Relaxed surfaces of S2InCs (C2)

Miller indices refer to the conventional cell with roughly a = 11.2 Å, b = 11.2 Å, c = 23.9 Å, beta = 90.0°. A slab's termination, or an adsorbate's site, needn't be the most stable one. Unless it was free, the lattice is the bulk crystal's, which may come from another functional.

A (001) slab (12 Cs, 12 In and 24 S atoms), relaxed in r2SCAN+rVV10:
48
Lattice="7.9137 0 0 -0.0005 7.9137 0 0 0 38.2424" pbc="T T F"
S 5.942 3.961 8.145
S 5.944 0.004 8.186
Cs 1.977 3.961 8.843
Cs 1.982 0.003 8.891
In 5.94 2 9.627
In 5.939 5.921 9.629
S 3.896 1.926 11.046
S 3.896 5.996 11.047
S 0.066 1.925 11.052
S 0.066 5.997 11.053
In 3.971 3.96 12.432
In 7.902 3.96 12.437
Cs 5.933 0.004 13.334
Cs 1.985 0.005 13.365
S 1.982 3.96 13.917
S 5.934 3.961 13.938
S 0 7.911 16.237
S 3.958 7.912 16.267
Cs 0.003 3.957 16.821
Cs 3.956 3.958 16.829
In 1.965 0 17.745
In 5.95 -0.001 17.746
S 2.043 2.042 19.121
S 5.872 2.042 19.121
S 2.042 5.871 19.121
S 5.872 5.871 19.121
In 0 1.963 20.497
In 0 5.949 20.497
Cs 3.956 3.958 21.413
Cs 3.956 7.911 21.422
S 0.003 0 22.006
S 0.002 3.955 21.976
S 3.952 1.979 24.304
S 3.953 5.932 24.325
Cs 7.91 1.98 24.909
Cs 7.909 5.929 24.878
In 3.954 0.011 25.805
In 3.953 3.943 25.811
S 1.917 4.017 27.195
S 5.988 4.017 27.196
S 1.916 7.847 27.189
S 5.988 7.848 27.19
In 1.993 1.974 28.614
In 5.913 1.974 28.615
Cs 3.952 5.936 29.399
Cs 7.91 5.932 29.352
S 3.953 1.971 30.097
S 7.91 1.969 30.056

A (110) slab (24 Cs, 24 In and 48 S atoms), relaxed in r2SCAN+rVV10 with the first 48 atoms held:
96
Lattice="7.9137 0 0 -0.0447 23.7986 0 0 0 34.3358" pbc="T T F"
S 1.948 10.924 14.028
S 1.9 15.633 14.14
S 5.972 15.808 14.076
Cs 3.952 2.285 14.188
Cs 7.906 2.293 14.187
In 0.005 6.672 14.227
In 3.941 6.683 14.226
Cs 5.943 10.308 14.238
In 3.883 17.101 14.188
S 7.852 20.938 14.186
Cs 3.913 21.498 14.185
S 1.977 5.174 14.27
S 5.925 5.195 14.332
In 1.968 9.605 16.117
S 1.991 23.788 16.105
S 5.82 23.792 16.104
S 3.986 8.147 16.212
S 7.874 8.131 16.215
S 4.089 12.856 16.172
S 7.787 12.896 16.171
In 1.997 14.172 16.155
In 5.921 14.487 16.157
Cs 0.029 18.015 16.152
S 3.836 18.606 16.154
In 7.86 22.414 16.18
Cs 5.923 5.743 18.062
Cs 1.978 5.758 18.078
Cs 5.94 10.267 18.079
In 3.882 17.105 18.123
S 7.851 20.9 18.141
Cs 3.913 21.483 18.145
In 1.958 1.358 18.152
In 5.943 1.361 18.151
S 3.95 2.838 18.163
S -0.005 2.868 18.165
S 1.949 10.877 18.243
S 1.897 15.641 18.166
S 5.975 15.818 18.232
S 7.807 7.947 20.05
S 4.05 7.965 20.053
In 1.966 9.282 20.106
Cs 0.037 13.499 20.095
Cs 3.878 13.464 20.092
Cs 0.045 18.023 20.121
S 3.773 18.577 20.12
In 7.861 22.404 20.109
S 1.992 23.775 20.19
S 5.819 23.78 20.19
S 2.11 0.11 8.241
S 5.793 0.109 8.234
In 7.863 22.928 8.726
Cs 3.908 21.32 10.114
S 7.856 20.987 10.18
In 5.902 1.448 10.303
In 1.996 1.453 10.308
S 1.944 11.244 10.4
S 3.953 2.946 10.547
S 7.903 2.915 10.512
Cs 1.964 5.706 10.591
Cs 5.932 5.755 10.557
In 1.968 9.506 12.003
Cs 0.151 18.117 12.093
S 3.999 8.015 12.157
S 7.854 8.006 12.161
In 7.862 22.429 12.23
S 3.737 18.533 12.258
S 2.008 23.772 12.291
S 5.803 23.772 12.288
Cs 3.877 13.332 12.38
Cs 0.029 13.247 12.453
Cs 3.941 2.425 21.627
Cs -0.002 2.331 21.733
S 1.968 5.148 22.037
S 1.968 10.9 21.986
S 5.974 15.798 22.021
S 5.928 5.115 22.085
In 3.968 6.617 22.125
In 7.885 6.614 22.129
In 3.866 17.102 22.061
S 7.815 21.038 22.103
Cs 4.009 21.398 22.147
S 1.874 15.639 22.156
Cs 5.917 10.307 22.354
In 1.966 9.113 23.603
In 5.975 14.472 24.056
S 3.859 18.556 24.12
S 4.034 8.057 24.165
S 7.81 8.06 24.164
S 7.812 12.839 24.189
S 4.057 12.89 24.187
In 1.954 14.206 24.175
Cs 0.001 18.276 24.154
In 3.868 16.694 25.644
S 1.823 15.641 26.233
S 6.034 15.823 26.182
Cs 5.869 12.399 27.072

A (110) slab (36 Cs, 36 In and 72 S atoms), relaxed in r2SCAN+rVV10 with the first 48 atoms held:
144
Lattice="7.9137 0 0 -0.0447 23.7986 0 0 0 42.2494" pbc="T T F"
Cs 5.923 5.743 18.062
Cs 1.978 5.758 18.078
Cs 5.94 10.267 18.079
In 3.882 17.105 18.123
S 7.851 20.9 18.141
Cs 3.913 21.483 18.145
In 1.958 1.358 18.152
In 5.943 1.361 18.151
S 3.95 2.838 18.163
S -0.005 2.868 18.165
S 1.949 10.877 18.243
S 1.897 15.641 18.166
S 5.975 15.818 18.232
S 7.807 7.947 20.05
S 4.05 7.965 20.053
In 1.966 9.282 20.106
Cs 0.037 13.499 20.095
Cs 3.878 13.464 20.092
Cs 0.045 18.023 20.121
S 3.773 18.577 20.12
In 7.861 22.404 20.109
S 1.992 23.775 20.19
S 5.819 23.78 20.19
S 1.948 10.909 21.942
S 5.972 15.793 21.99
Cs 3.952 2.27 22.102
Cs 7.905 2.278 22.101
In 0.005 6.657 22.14
In 3.94 6.668 22.14
S 1.899 15.618 22.054
In 3.882 17.086 22.102
S 7.852 20.923 22.099
Cs 3.912 21.484 22.098
S 1.977 5.159 22.183
S 5.925 5.181 22.246
Cs 5.943 10.293 22.151
In 1.968 9.59 24.031
S 1.991 23.773 24.019
S 5.819 23.778 24.017
S 3.985 8.132 24.126
S 7.873 8.116 24.128
S 4.088 12.841 24.086
S 7.787 12.881 24.085
In 1.997 14.157 24.068
In 5.921 14.472 24.071
Cs 0.029 18 24.066
S 3.836 18.591 24.068
In 7.86 22.399 24.094
S 5.777 0.171 8.25
S 2.081 0.17 8.257
In 7.84 22.975 8.743
Cs 3.886 21.4 10.049
S 7.834 21.019 10.178
In 1.975 1.478 10.349
In 5.881 1.475 10.344
S 1.926 11.348 10.47
S 7.883 2.938 10.56
S 3.931 2.969 10.599
Cs 1.937 5.734 10.587
Cs 5.916 5.774 10.601
Cs 0.121 18.109 12.027
S 3.952 8.071 12.121
S 7.855 8.094 12.136
In 1.954 9.613 12.067
S 3.699 18.591 12.113
In 7.843 22.433 12.25
S 1.991 23.772 12.314
S 5.78 23.77 12.308
Cs 3.9 13.364 12.416
Cs 0.015 13.232 12.578
S 5.972 15.864 14.033
Cs 5.86 10.222 14.147
S 1.922 15.635 14.106
In 3.873 17.237 14.059
Cs 3.894 21.4 14.121
Cs 3.943 2.279 14.245
Cs 7.884 2.297 14.216
S 5.912 5.269 14.243
In 3.894 6.744 14.183
In 0.013 6.75 14.185
S 2.019 10.93 14.177
S 7.833 20.918 14.199
S 1.952 5.195 14.261
In 2.005 14.196 16.129
In 5.926 14.544 16.114
Cs 0.059 18 16.1
S 1.989 23.778 16.124
S 5.809 23.782 16.125
In 1.964 9.542 16.153
S 4.11 12.897 16.211
S 7.781 12.93 16.228
S 3.827 18.598 16.183
In 7.854 22.409 16.173
S 3.981 8.083 16.259
S 7.855 8.097 16.253
Cs 1.97 5.726 25.884
Cs 5.924 5.744 25.898
Cs 5.94 10.24 25.975
In 3.887 17.095 26.019
In 1.952 1.273 26.087
In 5.943 1.284 26.08
S 3.944 2.796 26.065
S 7.908 2.824 26.143
S 1.95 10.854 26.142
S 1.898 15.64 26.086
S 7.855 20.914 26.069
Cs 3.908 21.437 26.1
S 5.975 15.807 26.157
In 1.963 9.196 27.909
Cs 0.023 13.521 27.901
Cs 3.886 13.473 27.879
S 4.044 7.89 28.066
S 7.794 7.895 28.065
Cs 0.009 18.049 28.132
S 3.824 18.485 28.098
In 7.853 22.241 28.182
S 1.97 23.751 28.182
S 5.834 23.77 28.174
Cs 3.942 2.505 29.507
S 1.97 10.98 29.648
Cs 7.903 2.386 29.658
Cs 5.899 10.385 30.002
S 1.886 15.508 30.036
S 5.967 15.582 30.035
In 3.9 16.944 30.017
In 3.946 6.699 30.236
In 7.89 6.701 30.231
S 7.795 20.912 30.155
Cs 3.99 21.317 30.155
S 1.959 5.226 30.288
S 5.92 5.221 30.342
In 1.961 9.459 31.482
S 7.826 12.645 32.049
S 3.868 18.422 32.047
S 4.001 8.356 32.126
S 7.83 8.364 32.119
S 4 12.67 32.104
In 1.941 14.062 32.059
In 5.94 14.234 32.116
Cs -0.028 18.039 32.163
In 3.868 16.539 33.571
Cs 5.907 10.587 34.129
S 1.781 15.523 34.075
S 6.006 15.656 34.149

A (110) slab (24 Cs, 24 In and 48 S atoms), relaxed in r2SCAN+rVV10 with the first 48 atoms held:
96
Lattice="7.9137 0 0 -0.0447 23.7986 0 0 0 34.3458" pbc="T T F"
S 4.051 7.995 14.167
S 7.808 7.977 14.164
In 1.967 9.311 14.22
Cs 0.038 13.528 14.209
Cs 3.879 13.494 14.206
Cs 0.046 18.052 14.235
S 3.774 18.607 14.233
In 7.862 22.434 14.223
S 2.038 0.006 14.304
S 5.865 0.011 14.304
S 1.949 10.939 16.056
S 5.973 15.823 16.104
Cs 3.953 2.3 16.215
Cs 7.906 2.308 16.215
S 1.9 15.648 16.168
In 3.883 17.116 16.215
S 7.853 20.953 16.213
Cs 3.913 21.513 16.212
S 1.978 5.189 16.297
In 0.006 6.687 16.254
In 3.941 6.698 16.254
Cs 5.944 10.323 16.265
S 5.926 5.21 16.36
S 2.037 0.004 18.133
S 5.865 0.009 18.131
In 1.969 9.62 18.145
S 7.874 8.146 18.242
S 3.986 8.162 18.24
S 4.089 12.871 18.2
S 7.788 12.911 18.199
In 1.998 14.186 18.182
In 5.922 14.502 18.185
Cs 0.03 18.03 18.18
S 3.837 18.621 18.182
In 7.861 22.429 18.208
Cs 1.978 5.773 20.106
Cs 5.923 5.758 20.089
Cs 5.941 10.281 20.106
In 1.959 1.373 20.18
In 5.944 1.376 20.179
S -0.005 2.883 20.192
S 3.951 2.853 20.191
S 1.897 15.656 20.193
In 3.883 17.119 20.151
S 7.851 20.915 20.168
Cs 3.914 21.498 20.173
S 1.949 10.891 20.271
S 5.975 15.833 20.26
S 5.968 15.856 8.174
S 1.694 15.617 8.277
In 3.791 16.63 8.722
Cs 7.873 18.058 10.044
S 2.089 0.176 10.223
S 5.806 0.191 10.225
In 5.932 14.454 10.225
S 3.751 18.577 10.213
In 1.852 14.212 10.338
S 3.971 13.007 10.444
S 7.741 12.868 10.591
In 7.857 22.968 10.716
Cs 5.527 10.268 11.412
Cs 3.906 21.47 12.012
In 3.867 17.119 12.241
S 7.849 21.014 12.165
In 1.991 1.468 12.318
In 5.91 1.482 12.321
S 1.825 15.764 12.33
S 5.985 15.907 12.295
S 2.136 10.75 12.365
S 0.004 2.946 12.536
Cs 1.97 5.77 12.475
S 3.94 2.962 12.569
Cs 5.934 5.62 12.696
Cs 0.018 13.42 21.614
Cs 3.891 13.5 21.7
In 1.97 9.353 22.139
S 5.878 -0.002 22.221
S 4.067 8.082 22.194
S 7.786 8.081 22.194
S 3.764 18.392 22.184
S 1.983 23.783 22.22
In 7.863 22.283 22.252
Cs 0.086 18.266 22.36
Cs 3.943 2.324 23.683
Cs -0.001 2.214 23.82
S 1.966 5.116 23.934
S 5.929 5.088 23.99
In 7.89 6.561 24.15
S 1.967 10.953 24.14
Cs 4.031 21.083 24.105
In 3.961 6.557 24.15
S 7.814 21.094 24.294
Cs 5.923 10.18 24.448
In 1.967 9.024 25.627
S 4.025 7.965 26.204
S 7.823 7.967 26.205

A (112) slab (24 Cs, 24 In and 48 S atoms), relaxed in r2SCAN+rVV10 with the first 35 atoms held:
96
Lattice="7.9137 0 0 -0.0437 28.6058 0 0 0 29.0524" pbc="T T F"
In 7.907 2.153 12.013
S 3.951 6.755 12.735
S 2.038 3.25 12.84
S 5.865 3.254 12.842
S -0.004 6.78 12.752
Cs 0.031 24.901 12.873
S 7.854 28.424 12.852
Cs 3.958 0.286 13.161
S 1.899 21.81 13.237
S 3.838 25.392 13.201
S 5.976 21.92 13.39
Cs 5.944 15.15 13.598
Cs 3.879 18.931 13.637
Cs 0.038 18.958 13.658
S 1.95 15.779 13.764
S 7.875 12.243 14.04
S 3.987 12.257 14.046
In 3.884 23.052 14.011
Cs 1.979 9.234 14.279
Cs 5.924 9.231 14.257
In 1.969 13.524 14.774
In 7.862 28.55 15.33
Cs 3.953 4.103 15.701
Cs 7.906 4.11 15.705
S 2.037 1.13 16.027
S 5.865 1.135 16.029
S 7.852 26.204 16.125
Cs 0.047 22.712 16.183
S 1.901 19.64 16.462
S 5.973 19.82 16.506
S 3.775 23.174 16.488
Cs 3.915 26.687 16.451
S 4.09 16.202 16.619
S 7.788 16.235 16.64
Cs 5.941 12.99 16.774
In 2.053 19.127 8.6
In -0.007 4.359 9.284
S 2.047 5.59 9.422
S 5.856 5.596 9.431
Cs 0.145 26.993 9.382
S 7.898 2.01 9.494
Cs 3.954 8.514 9.536
Cs 3.96 2.273 9.617
Cs -0.005 8.521 9.569
Cs 6.187 17.565 9.564
S 1.925 24.142 9.849
S 3.762 27.683 9.941
S 6.004 24.276 9.968
S 4.025 20.508 10.227
S -0.03 20.619 10.159
S 7.784 14.357 10.524
S 4.09 14.423 10.556
In 3.907 25.388 10.669
S 1.734 17.784 10.841
In 2.02 21.92 10.774
In 5.929 22.023 10.843
S 1.989 10.787 10.964
S 5.919 10.772 10.999
In 1.962 15.433 11.283
In 0.001 12.19 11.559
In 3.951 12.229 11.56
In 1.981 5.505 11.955
In 5.924 5.508 11.965
S 5.908 6.729 16.67
In 1.988 17.326 17.225
In 3.884 20.903 17.239
S 1.926 13.385 17.26
S 7.835 10.026 17.404
S 2.013 6.518 17.479
In 5.943 17.593 17.464
S 4.049 10.123 17.638
In 7.788 7.669 17.949
In 4.111 7.733 18.022
In 1.909 11.177 18.396
In 1.964 1.058 18.501
In 5.963 1.092 18.478
In 7.858 26.264 18.658
S 0.019 2.542 19.117
S 3.953 2.498 19.107
S 7.729 24.001 19.445
S 1.995 27.454 19.456
S 5.862 27.528 19.502
Cs -0.032 20.714 19.622
Cs 3.808 14.549 19.819
Cs -0.02 14.664 19.807
S 1.855 17.401 19.817
S 3.814 21.046 19.78
Cs 4.05 24.596 19.865
S 5.935 17.512 20.023
In 3.854 18.699 20.001
S 7.034 7.055 20.334
Cs 2.013 4.856 20.417
S 4.935 7.132 20.392
Cs 6.248 10.384 20.599
S 1.673 11.785 20.707
Cs 5.934 3.807 21.366

A (112) slab (36 Cs, 36 In and 72 S atoms), relaxed in r2SCAN+rVV10 with the first 42 atoms held:
144
Lattice="7.9137 0 0 -0.0437 28.6058 0 0 0 35.6362" pbc="T T F"
In 7.862 28.55 15.33
Cs 3.953 4.103 15.701
Cs 7.906 4.11 15.705
S 2.037 1.13 16.027
S 5.865 1.135 16.029
S 7.852 26.204 16.125
Cs 0.047 22.712 16.183
S 1.901 19.64 16.462
S 5.973 19.82 16.506
S 3.775 23.174 16.488
Cs 3.915 26.687 16.451
S 4.09 16.202 16.619
S 7.788 16.235 16.64
Cs 5.941 12.99 16.774
S 4.051 9.981 17.145
S 7.808 9.967 17.133
S 1.95 13.407 17.248
In 1.998 17.307 17.332
In 3.884 20.836 17.314
S 5.926 6.448 17.431
S 1.978 6.465 17.367
In 5.922 17.569 17.509
In 1.967 11.048 17.918
In 0.006 7.736 18.16
In 3.941 7.745 18.166
In 1.959 1.138 18.49
In 5.944 1.141 18.491
In 7.863 26.368 18.597
S 3.951 2.364 19.318
S 7.909 2.389 19.336
S 7.853 24.033 19.435
S 1.994 27.465 19.423
S 5.821 27.469 19.426
Cs 0.03 20.51 19.457
Cs 3.914 24.5 19.745
S 1.898 17.419 19.82
S 3.837 21.001 19.785
S 5.976 17.53 19.973
Cs 5.944 10.759 20.181
Cs 3.879 14.54 20.22
Cs 0.038 14.567 20.242
S 1.949 11.388 20.348
In 2.004 19.131 8.566
In -0.006 4.339 9.297
Cs 0.156 26.987 9.255
S 2.042 5.59 9.378
S 5.864 5.598 9.375
S 7.9 1.985 9.509
Cs 3.957 8.548 9.496
Cs 0.002 8.556 9.527
Cs 6.162 17.505 9.547
Cs 3.953 2.311 9.586
S 1.878 24.154 9.928
S 5.955 24.328 9.913
S 3.687 27.691 9.912
S 7.847 20.642 10.133
S 3.949 20.547 10.183
S 7.79 14.344 10.491
S 4.084 14.439 10.532
In 5.875 22.051 10.731
In 3.87 25.412 10.68
S 1.677 17.779 10.8
S 1.999 10.814 10.945
In 1.959 21.921 10.852
S 5.922 10.784 10.997
In 1.953 15.43 11.279
In 0.004 12.196 11.572
In 3.962 12.251 11.565
In 1.989 5.555 11.913
In 5.917 5.558 11.91
In -0.003 2.092 12.038
S -0.003 6.827 12.672
S 3.952 6.84 12.671
S 2.054 3.277 12.757
S 5.853 3.281 12.755
Cs -0.028 24.907 12.819
S 7.847 28.422 12.845
Cs 3.949 0.182 13.079
S 3.883 25.435 13.242
S 1.876 21.889 13.334
S 5.947 21.921 13.254
Cs 5.987 15.253 13.514
Cs 3.824 18.978 13.505
Cs -0.007 19.043 13.602
S 1.939 15.755 13.752
In 3.921 23.103 13.98
S 7.879 12.245 14.055
S 4.005 12.275 14.052
Cs 5.931 9.335 14.272
Cs 1.982 9.358 14.273
In 1.98 13.552 14.75
S 3.979 7.844 20.639
S 7.878 7.831 20.63
In 3.883 18.676 20.554
Cs 5.93 4.87 20.73
Cs 1.992 4.836 20.972
In 1.966 9.12 21.34
In -0.035 24.082 21.911
Cs -0.029 28.165 22.24
Cs 3.896 28.152 22.229
S 2.004 25.276 22.617
S 5.842 25.321 22.575
Cs 0.022 18.425 22.827
S 7.821 21.796 22.75
S 1.88 15.224 23.142
S 3.757 18.804 23.073
Cs 3.95 22.277 23.078
S 5.9 2.302 23.159
S 5.981 15.432 23.215
Cs 5.931 8.424 23.307
S 4.098 11.761 23.328
S 7.764 11.795 23.264
S 1.925 8.957 23.818
In 1.972 12.891 23.879
In 3.864 16.531 23.866
S 2.01 2.062 24.01
S 7.823 5.574 23.99
In 5.948 13.181 24.122
S 4.036 5.674 24.237
In 7.776 3.189 24.461
In 4.114 3.26 24.54
In 1.894 6.729 24.963
In 5.92 25.278 25.026
In 1.926 25.222 25.088
In 7.847 21.854 25.294
S -0.02 26.69 25.71
S 3.911 26.652 25.702
S 7.699 19.586 26.071
S 2.003 23.01 26.056
S 5.846 23.118 26.09
Cs 7.875 16.307 26.288
Cs 3.792 10.081 26.439
Cs 7.856 10.216 26.383
S 3.778 16.641 26.406
S 1.839 12.968 26.46
Cs 4.059 20.193 26.513
In 3.832 14.287 26.616
S 5.92 13.107 26.672
S 7.033 2.58 26.856
S 4.934 2.658 26.919
Cs 2.014 0.432 26.956
Cs 6.251 5.892 27.174
S 1.642 7.376 27.264
Cs 5.894 27.964 27.952
